Relaxed surfaces of Hf3Sr2N5 (R-3m)

Miller indices refer to the conventional cell with roughly a = 3.3 Å, c = 43.2 Å. A slab's termination, or an adsorbate's site, needn't be the most stable one. Unless it was free, the lattice is the bulk crystal's, which may come from another functional.

A (1 0 -1 10) slab (15 Hf, 25 N and 10 Sr atoms), relaxed in r2SCAN:
50
Lattice="3.3025 0 0 0 17.314 0 0 0 25.4453" pbc="T T F"
Sr 1.651 1.826 7.67
Sr 1.651 12.167 7.712
N 0 4.092 7.831
N 0 14.214 7.874
Hf 1.651 5.417 8.075
N 0 7.126 8.1
Hf 1.651 15.659 8.1
N 0 17.214 8.059
N 0 10.112 8.19
Hf 1.651 8.687 8.266
N 1.651 5.533 10.154
N 1.651 15.792 10.15
Hf 0 0.048 10.291
Sr 0 3.456 10.315
N 1.651 1.509 10.418
Hf 0 6.996 10.387
N 1.651 8.638 10.357
Hf 0 10.342 10.426
Sr 0 13.729 10.35
N 1.651 11.744 10.509
N 0 0.076 12.538
N 0 7.132 12.539
Hf 1.651 1.575 12.723
Hf 1.651 8.6 12.667
N 0 10.232 12.723
Sr 1.651 15.397 12.692
Sr 1.651 5.067 12.753
Hf 1.651 11.864 12.778
N 0 3.073 12.907
N 0 13.332 12.906
N 1.651 8.72 14.936
N 1.651 1.641 15.027
Hf 0 10.121 15.02
Sr 0 6.735 15.095
N 1.651 11.826 15.088
Hf 0 13.467 15.058
Sr 0 17.008 15.13
Hf 0 3.102 15.154
N 1.651 4.671 15.295
N 1.651 14.931 15.291
Hf 1.651 11.777 17.18
Hf 1.651 4.805 17.345
N 0 10.352 17.255
N 0 13.338 17.346
N 0 3.249 17.386
Hf 1.651 15.046 17.371
N 0 6.249 17.571
N 0 16.372 17.614
Sr 1.651 8.296 17.734
Sr 1.651 1.324 17.775

A (1 0 -1 10) slab with Sr2 beyond the crystal's formula (30 Hf, 50 N and 22 Sr atoms), relaxed in r2SCAN:
102
Lattice="3.3025 0 0 0 34.628 0 0 0 29.7691" pbc="T T F"
Sr 0 11.552 7.374
Sr 1.651 16.018 9.747
Sr 1.651 8.93 9.796
N 0 11.147 9.84
Sr 1.651 33.297 9.823
Sr 1.651 26.326 9.869
N 0 0.932 10
N 0 18.256 9.989
N 0 28.367 10.029
Hf 1.651 2.256 10.248
Hf 1.651 19.584 10.236
N 0 31.367 10.21
N 0 3.958 10.285
Hf 1.651 12.613 10.278
N 0 14.105 10.267
N 0 21.287 10.263
N 0 24.273 10.35
Hf 1.651 29.813 10.252
Hf 1.651 5.514 10.439
N 0 6.936 10.378
Hf 1.651 22.849 10.428
N 1.651 2.374 12.329
N 1.651 12.646 12.32
N 1.651 19.697 12.316
N 1.651 29.946 12.302
Hf 0 31.516 12.44
Sr 0 0.295 12.477
N 1.651 5.477 12.534
Sr 0 10.57 12.458
Hf 0 14.245 12.489
Sr 0 17.62 12.472
N 1.651 22.802 12.519
Sr 0 27.889 12.508
Hf 0 3.834 12.568
Hf 0 7.185 12.586
N 1.651 15.684 12.615
Hf 0 21.16 12.55
Hf 0 24.505 12.587
N 1.651 32.975 12.564
N 1.651 8.591 12.657
N 1.651 25.906 12.67
N 0 3.975 14.732
N 0 14.25 14.72
N 0 21.297 14.702
N 0 31.544 14.686
Hf 1.651 5.44 14.846
Sr 1.651 12.25 14.847
Hf 1.651 22.764 14.829
Sr 1.651 29.559 14.849
Sr 1.651 1.914 14.922
N 0 7.082 14.885
Hf 1.651 8.724 14.923
Hf 1.651 15.753 14.902
Sr 1.651 19.233 14.92
N 0 24.396 14.885
Hf 1.651 26.028 14.94
Hf 1.651 33.039 14.867
N 0 10.189 15.037
N 0 34.542 15.049
N 0 17.248 15.083
N 0 27.495 15.067
N 1.651 5.574 17.112
N 1.651 22.887 17.099
Hf 0 6.979 17.183
N 1.651 8.687 17.235
Hf 0 10.331 17.201
N 1.651 15.818 17.205
Hf 0 24.287 17.182
N 1.651 25.99 17.25
Hf 0 27.633 17.219
N 1.651 33.108 17.154
Sr 0 3.595 17.311
Sr 0 13.87 17.292
Hf 0 17.277 17.329
Sr 0 20.903 17.262
Sr 0 31.172 17.298
Hf 0 34.548 17.28
N 1.651 1.518 17.449
N 1.651 11.79 17.44
N 1.651 18.846 17.467
N 1.651 29.095 17.453
Hf 1.651 8.65 19.33
Hf 1.651 25.943 19.341
N 0 7.229 19.391
N 0 24.519 19.419
N 0 0.06 19.502
Hf 1.651 1.552 19.491
N 0 10.206 19.484
Hf 1.651 11.908 19.521
Hf 1.651 18.979 19.517
N 0 27.505 19.506
Hf 1.651 29.208 19.533
N 0 17.426 19.559
N 0 20.426 19.74
N 0 13.232 19.769
N 0 30.537 19.78
N 0 3.017 19.929
Sr 1.651 15.495 19.947
Sr 1.651 22.466 19.901
Sr 1.651 5.235 19.973
Sr 1.651 32.774 20.022
Sr 0 2.612 22.395

A (1 0 -1 10) slab with Hf2N4Sr2 beyond the crystal's formula (26 Hf, 44 N and 18 Sr atoms), relaxed in r2SCAN:
88
Lattice="3.3025 0 0 0 34.628 0 0 0 27.3373" pbc="T T F"
Sr 1.651 22.773 7.001
N 0 18.411 8.04
N 0 21.27 8
Hf 1.651 19.629 8.076
Sr 0 14.323 9.703
Sr 0 25.001 9.732
Sr 0 7.374 9.827
Sr 0 31.814 9.84
N 1.651 9.451 9.962
N 1.651 16.447 10.013
Hf 0 17.744 9.992
N 1.651 33.975 10.034
Hf 0 21.494 10.106
N 1.651 26.952 10.102
Hf 0 10.868 10.183
N 1.651 12.431 10.163
N 1.651 19.766 10.155
Hf 0 0.695 10.257
N 1.651 2.368 10.255
N 1.651 5.356 10.276
N 1.651 22.844 10.35
Hf 0 28.36 10.326
N 1.651 29.916 10.317
Hf 0 3.944 10.396
N 0 11.022 12.235
N 0 18.194 12.232
N 0 0.83 12.322
Hf 1.651 12.596 12.35
Hf 1.651 19.585 12.35
Sr 1.651 8.984 12.426
Sr 1.651 16.012 12.445
N 0 28.452 12.373
Hf 1.651 2.307 12.544
N 0 3.908 12.492
Hf 1.651 5.571 12.535
N 0 14.037 12.524
N 0 21.285 12.475
Hf 1.651 22.951 12.52
Sr 1.651 26.354 12.534
Hf 1.651 30.025 12.504
Sr 1.651 33.394 12.537
N 0 7.026 12.578
N 0 24.345 12.734
N 0 31.464 12.675
N 1.651 19.723 14.603
N 1.651 12.604 14.662
N 1.651 2.414 14.759
Hf 0 3.868 14.802
N 1.651 5.531 14.845
Hf 0 7.133 14.793
Sr 0 10.674 14.8
Hf 0 14.043 14.833
Sr 0 17.714 14.804
Hf 0 21.117 14.817
N 1.651 30.03 14.813
Sr 0 0.456 14.911
N 1.651 22.783 14.862
Sr 0 28.056 14.893
N 1.651 8.61 15.015
N 1.651 15.615 14.964
Hf 0 24.483 14.987
Hf 0 31.472 14.987
N 1.651 25.874 15.105
N 1.651 33.046 15.102
Hf 1.651 5.496 16.941
N 0 14.152 17.021
Hf 1.651 15.708 17.011
N 0 21.224 16.988
N 0 4.084 17.061
N 0 7.072 17.082
Hf 1.651 8.745 17.08
N 0 17.116 17.235
Hf 1.651 22.574 17.231
N 0 24.302 17.182
N 0 31.637 17.174
Hf 1.651 33.2 17.154
N 0 10.093 17.303
Hf 1.651 26.324 17.346
N 0 27.621 17.324
N 0 34.617 17.375
Sr 1.651 2.066 17.51
Sr 1.651 12.254 17.497
Sr 1.651 19.066 17.606
Sr 1.651 29.745 17.634
N 1.651 22.798 19.338
Hf 0 24.439 19.261
N 1.651 25.657 19.298
Sr 0 21.294 20.336

A (1 0 -1 10) slab with Hf3N3Sr2 beyond the crystal's formula (30 Hf, 48 N and 20 Sr atoms), relaxed in r2SCAN:
98
Lattice="3.3025 0 0 0 34.628 0 0 0 25.4453" pbc="T T F"
Sr 1.651 19.374 7.583
Sr 1.651 1.824 7.719
Sr 1.651 11.801 7.667
Sr 1.651 29.495 7.697
N 0 21.439 7.773
N 0 4.004 7.916
N 0 17.224 7.889
N 0 31.526 7.882
Hf 1.651 15.96 8.037
Hf 1.651 22.813 8.049
N 0 24.471 8.072
Hf 1.651 32.965 8.118
N 0 34.513 8.101
Hf 1.651 5.338 8.175
N 0 7.008 8.188
N 0 9.978 8.197
N 0 27.457 8.188
Hf 1.651 8.533 8.337
Hf 1.651 26.033 8.253
N 1.651 15.866 10.027
N 1.651 22.885 10.125
Sr 0 13.692 10.235
N 1.651 33.083 10.173
Hf 0 0.008 10.313
N 1.651 5.469 10.261
Hf 0 17.464 10.329
N 1.651 18.881 10.334
Sr 0 20.84 10.282
N 1.651 25.975 10.348
Sr 0 3.415 10.408
N 1.651 8.568 10.426
Hf 0 10.274 10.448
N 1.651 11.699 10.441
Hf 0 24.342 10.369
Hf 0 27.672 10.422
Sr 0 31.036 10.364
N 1.651 1.472 10.485
Hf 0 6.933 10.494
N 1.651 29.062 10.518
N 0 17.433 12.452
N 0 24.458 12.527
N 0 0.038 12.578
Sr 1.651 15.409 12.602
Hf 1.651 1.495 12.73
N 0 7.096 12.659
Hf 1.651 8.589 12.733
N 0 10.232 12.723
Hf 1.651 11.875 12.713
Hf 1.651 18.969 12.716
Sr 1.651 22.423 12.722
Hf 1.651 25.924 12.656
N 0 27.546 12.723
Sr 1.651 32.668 12.723
Sr 1.651 5.054 12.843
N 0 13.368 12.786
Hf 1.651 29.168 12.789
N 0 20.426 12.867
N 0 30.633 12.919
N 0 3.03 12.993
N 1.651 26.03 14.928
N 1.651 8.764 15.004
Hf 0 10.19 14.997
N 1.651 11.896 15.019
Hf 0 13.53 14.952
Sr 0 17.048 15.038
N 1.651 18.992 14.96
Hf 0 27.42 15.023
N 1.651 1.583 15.112
Hf 0 2.999 15.116
Hf 0 20.456 15.132
Sr 0 24.056 15.081
N 1.651 29.116 15.097
Hf 0 30.75 15.076
Sr 0 6.772 15.21
N 1.651 14.994 15.185
Sr 0 34.251 15.163
N 1.651 22.009 15.273
N 1.651 32.207 15.32
N 1.651 4.597 15.418
Hf 1.651 11.931 17.109
N 0 10.486 17.249
Hf 1.651 29.058 17.192
N 0 13.456 17.257
Hf 1.651 15.125 17.27
N 0 20.579 17.344
Hf 1.651 22.127 17.327
N 0 27.635 17.258
Hf 1.651 4.503 17.408
N 0 30.62 17.373
Hf 1.651 32.278 17.397
N 0 16.459 17.529
N 0 3.239 17.556
N 0 23.565 17.563
Sr 1.651 18.639 17.726
Sr 1.651 25.596 17.749
N 0 33.652 17.672
Sr 1.651 8.662 17.778
Sr 1.651 1.089 17.862

A (1 0 -1 10) slab with Hf2N4Sr6 beyond the crystal's formula (26 Hf, 44 N and 22 Sr atoms), relaxed in r2SCAN:
92
Lattice="3.3025 0 0 0 34.628 0 0 0 29.7691" pbc="T T F"
Sr 0 11.702 7.393
Sr 1.651 27.162 8.626
Sr 1.651 15.456 9.135
N 0 28.645 9.668
Sr 1.651 8.887 9.757
Sr 1.651 33.463 9.816
N 0 11.008 9.874
N 0 0.94 10.049
N 0 13.945 10.185
Hf 1.651 30.077 10.193
N 0 31.541 10.232
Hf 1.651 2.278 10.299
N 0 3.942 10.311
Hf 1.651 12.445 10.288
N 0 6.91 10.38
Hf 1.651 5.497 10.454
Sr 0 17.762 12.106
Sr 0 27.747 12.158
N 1.651 29.954 12.216
N 1.651 12.641 12.315
N 1.651 2.373 12.373
Hf 0 14.268 12.393
N 1.651 5.47 12.549
Sr 0 10.523 12.477
N 1.651 19.818 12.501
Hf 0 31.587 12.485
Sr 0 0.298 12.556
Hf 0 3.833 12.602
Hf 0 7.169 12.589
N 1.651 15.71 12.564
N 1.651 25.779 12.639
N 1.651 32.99 12.612
N 1.651 8.569 12.659
Hf 0 21.146 12.718
N 1.651 22.801 12.691
Hf 0 24.362 12.745
N 0 14.272 14.64
N 0 3.973 14.75
N 0 31.536 14.719
Sr 1.651 12.275 14.795
Hf 1.651 15.788 14.753
N 0 21.284 14.819
Hf 1.651 26.06 14.815
Sr 1.651 29.57 14.764
Hf 1.651 5.447 14.852
N 0 7.082 14.885
Hf 1.651 8.717 14.917
N 0 24.396 14.885
N 0 27.508 14.95
Sr 1.651 1.89 14.974
N 0 10.191 15.019
N 0 17.256 15.05
Sr 1.651 19.223 15.005
Hf 1.651 22.732 14.954
Hf 1.651 33.004 15.016
N 0 34.52 15.129
Hf 0 24.431 17.024
N 1.651 5.595 17.11
N 1.651 23.013 17.13
N 1.651 25.991 17.078
Hf 0 27.646 17.051
Hf 0 6.995 17.18
N 1.651 8.694 17.22
Hf 0 10.331 17.167
Sr 0 13.866 17.213
N 1.651 15.802 17.157
N 1.651 33.082 17.206
Sr 0 3.641 17.292
Hf 0 17.205 17.284
N 1.651 28.974 17.268
N 1.651 11.792 17.396
Hf 0 34.525 17.376
N 1.651 1.523 17.454
N 1.651 18.838 17.554
Sr 0 21.046 17.611
Sr 0 31.031 17.663
Hf 1.651 8.667 19.315
N 0 7.255 19.389
Hf 1.651 1.719 19.481
N 0 10.222 19.458
Hf 1.651 11.886 19.47
N 0 17.251 19.537
N 0 0.219 19.584
Hf 1.651 18.715 19.576
N 0 13.224 19.72
N 0 3.157 19.895
Sr 1.651 5.278 20.012
Sr 1.651 15.329 19.953
N 0 20.147 20.101
Sr 1.651 33.337 20.634
Sr 1.651 21.631 21.143
Sr 0 2.462 22.376

A (1 0 -1 10) slab with Hf3N3Sr2 beyond the crystal's formula (30 Hf, 48 N and 20 Sr atoms), relaxed in r2SCAN:
98
Lattice="6.6051 0 0 0 17.314 0 0 0 25.4453" pbc="T T F"
Sr 1.644 1.921 7.675
Sr 4.961 1.921 7.675
Sr 1.697 12.018 7.686
Sr 4.908 12.018 7.686
N 0 4.065 7.842
N 3.303 4.063 7.842
N 3.303 14.264 7.857
N 0 17.134 8.006
N 3.303 17.213 8.013
Hf 1.652 5.417 8.104
Hf 4.953 5.417 8.104
N 0 7.094 8.122
N 3.303 7.09 8.121
Hf 1.754 15.785 8.086
Hf 4.851 15.785 8.086
N 0 10.083 8.187
N 3.303 10.077 8.19
Hf 1.648 8.64 8.288
Hf 4.957 8.64 8.288
N 1.659 15.808 10.115
N 4.946 15.808 10.115
N 1.65 5.526 10.182
N 4.955 5.526 10.182
Hf 0 0.052 10.288
Sr 0 3.463 10.343
Sr 3.303 3.468 10.347
Sr 0 13.714 10.338
Sr 3.303 13.723 10.316
Hf 3.303 0.084 10.367
N 1.653 1.517 10.406
N 4.952 1.517 10.406
Hf 0 6.987 10.422
Hf 3.303 6.983 10.42
N 1.652 8.623 10.38
N 4.953 8.623 10.38
Hf 0 10.33 10.428
Hf 3.303 10.323 10.438
N 1.651 11.736 10.486
N 4.954 11.736 10.486
N 0 0.079 12.515
N 3.303 0.074 12.52
N 0 7.116 12.582
N 3.303 7.123 12.566
Hf 1.635 1.575 12.723
Hf 4.97 1.575 12.723
Hf 1.651 8.607 12.689
Hf 4.954 8.607 12.689
N 0 10.232 12.723
N 3.303 10.232 12.723
Sr 1.65 15.387 12.675
Sr 4.955 15.387 12.675
Sr 1.65 5.076 12.77
Sr 4.955 5.076 12.77
Hf 1.651 11.856 12.757
Hf 4.954 11.856 12.757
N 0 3.071 12.93
N 3.303 3.075 12.925
N 0 13.347 12.863
N 3.303 13.341 12.879
N 1.653 1.633 15.039
N 4.952 1.633 15.039
N 1.651 8.727 14.959
N 4.954 8.727 14.959
Hf 0 10.133 15.017
Hf 3.303 10.14 15.007
Hf 0 13.477 15.023
Hf 3.303 13.481 15.025
Hf 3.303 3.066 15.078
Sr 0 6.749 15.107
Sr 3.303 6.741 15.13
N 1.652 11.841 15.065
N 4.953 11.841 15.065
Sr 0 17.001 15.102
Sr 3.303 16.995 15.098
Hf 0 3.098 15.157
N 1.659 4.655 15.33
N 4.946 4.655 15.33
N 1.65 14.938 15.263
N 4.955 14.938 15.263
Hf 1.648 11.824 17.157
Hf 4.957 11.824 17.157
N 0 10.38 17.258
N 3.303 10.387 17.256
N 0 13.369 17.324
N 3.303 13.373 17.325
Hf 1.652 15.047 17.341
Hf 4.953 15.047 17.341
N 0 3.33 17.439
N 3.303 3.25 17.432
Hf 1.754 4.679 17.36
Hf 4.851 4.679 17.36
N 3.303 6.2 17.588
N 0 16.399 17.603
N 3.303 16.401 17.603
Sr 1.644 1.228 17.77
Sr 4.961 1.228 17.77
Sr 1.697 8.446 17.76
Sr 4.908 8.446 17.76

A (1 0 -1 10) slab with Hf2N4Sr4 beyond the crystal's formula (14 Hf, 24 N and 12 Sr atoms), relaxed in r2SCAN:
50
Lattice="3.3025 0 0 0 17.314 0 0 0 27.6221" pbc="T T F"
Sr 1.651 9.428 6.711
Sr 1.651 15.729 7.243
N 0 11.073 7.545
N 0 14.007 7.865
Hf 1.651 12.52 7.953
Sr 0 0.477 9.957
Sr 0 10.388 10.049
N 1.651 12.599 9.968
Hf 0 14.259 10.144
N 1.651 2.529 10.238
N 1.651 15.693 10.225
Hf 0 3.845 10.448
N 1.651 5.507 10.458
Hf 0 7.051 10.511
N 1.651 8.461 10.487
N 0 14.254 12.332
N 0 3.965 12.533
Sr 1.651 12.228 12.463
Hf 1.651 15.792 12.534
N 0 7.047 12.645
Sr 1.651 1.875 12.713
Hf 1.651 5.416 12.725
Hf 1.651 8.721 12.667
N 0 10.17 12.723
N 0 17.246 12.747
N 1.651 5.569 14.899
Hf 0 10.323 14.898
Sr 0 13.864 14.909
N 1.651 15.807 14.875
Hf 0 7.018 14.955
N 1.651 8.692 14.977
N 1.651 11.774 15.089
Hf 0 17.261 15.088
Sr 0 3.511 15.16
N 1.651 1.485 15.29
N 0 7.278 17.135
Hf 1.651 8.688 17.111
N 0 10.232 17.165
Hf 1.651 11.894 17.174
N 0 0.046 17.397
N 0 13.21 17.384
Hf 1.651 1.48 17.478
Sr 1.651 5.351 17.573
N 0 3.14 17.654
Sr 1.651 15.263 17.665
Hf 0 3.219 19.669
N 1.651 1.732 19.757
N 1.651 4.666 20.077
Sr 0 0.011 20.379
Sr 0 6.311 20.911
